Monoclinic V4AgAuS8 from first principles

V4AgAuS8 was derived from V2AuS4 (Imm2; itself a constructed crystal) by replacing 50% of the Au by Ag in an ordered pattern.

How was it computed?
The geometry is from r2SCAN (VASP, 500 eV cutoff) under symmetry constraints. Values from PBEsol (VASP) and the machine-learned potential PET-MAD-S 1.6 follow a separate relaxation.

Computing times, on virtual CPUs of a shared AMD EPYC server
Method | k-points | One run
r2SCAN (VASP) | 6×6×6 | not given
PBEsol (VASP) | 6×6×6 | not given
rSCAN (Quantum ESPRESSO) | 6×6×6 | 12 min on 16 CPUs
PET-MAD-S 1.6 | n/a | under 1 s on 1 CPU
PBEsol+DMFT (w2dynamics) | 6×6×6 | not given
One run is the wall time to compute the 14-atom cell from scratch, at fixed geometry with those k-points, plus any analysis of its bands, orbitals and charges, which differs between methods. DMFT's k-points and times are for primitive cells, which can have fewer atoms, and one run covers its bands and all the iterations of its loop.

The formation energy's elemental references include the S8 molecule. Optical values are for the mean permittivity over polarisations, from direct transitions, broadened by 0.1 eV or more, and lack excitons, local fields and phonons. They have a k-mesh of their own (8×8×8), which can leave them a few per cent off. Free electrons have Gaussian fillings of 0.2 eV here, and an assumed damping of 0.1 eV. In tests on known metals, the reflectance of orange or red light was typically 5 points off, but up to 30 in coloured ones such as copper and gold. The k-mesh alone can make changes of about 3% in the density of states, so its trend here is hardly resolved.

Where are the atoms?
The crystal is monoclinic (Cm). Its primitive cell in extended XYZ format, in Å:
14
Lattice="-6.397 0 -0.0029 -3.1959 0 5.5558 1.6005 7.5299 2.7794" pbc="T T T"
S -3.197 2.336 5.56
S -6.391 2.312 5.565
S -1.595 5.218 2.789
S -4.797 5.193 2.78
S -3.189 5.23 5.564
S -6.399 5.18 5.559
S -1.603 2.35 2.783
S -4.79 2.3 2.784
V -3.216 3.776 3.725
V -6.373 3.751 3.696
V -8.012 3.754 6.501
V -4.772 3.779 6.475
Ag -3.218 0 5.525
Au -3.192 0 0.004

What is known of its stability?
At 0 K, PET-MAD-S 1.6 finds no imaginary vibration in a supercell of 56 atoms.

What does the calculation predict?
Property | r2SCAN | PBEsol | PET-MAD-S 1.6
Formation energy (eV/atom) | −0.889 | −0.839 | −0.930
Volume per atom (Å³) | 19.12 | 18.34 | 19.23
Reflectance at 589 nm (%) | 45.3 | 41.3 | n/a
Refractive index at 589 nm | 3.30 | 3.81 | n/a

It has no band gap in r2SCAN, and the states at the Fermi level are mainly V d. Dynamical mean-field theory (PBEsol+DMFT in w2dynamics; U = 4.9 eV and J = 0.64 eV on V d; a static U of 3 eV on S p) describes the paramagnet at 600 K. Such results depend on U and J, and some true Mott insulators stay metals. The paramagnet is a Fermi liquid. It has a mass enhancement of 1.5 and no large unscreened d moment.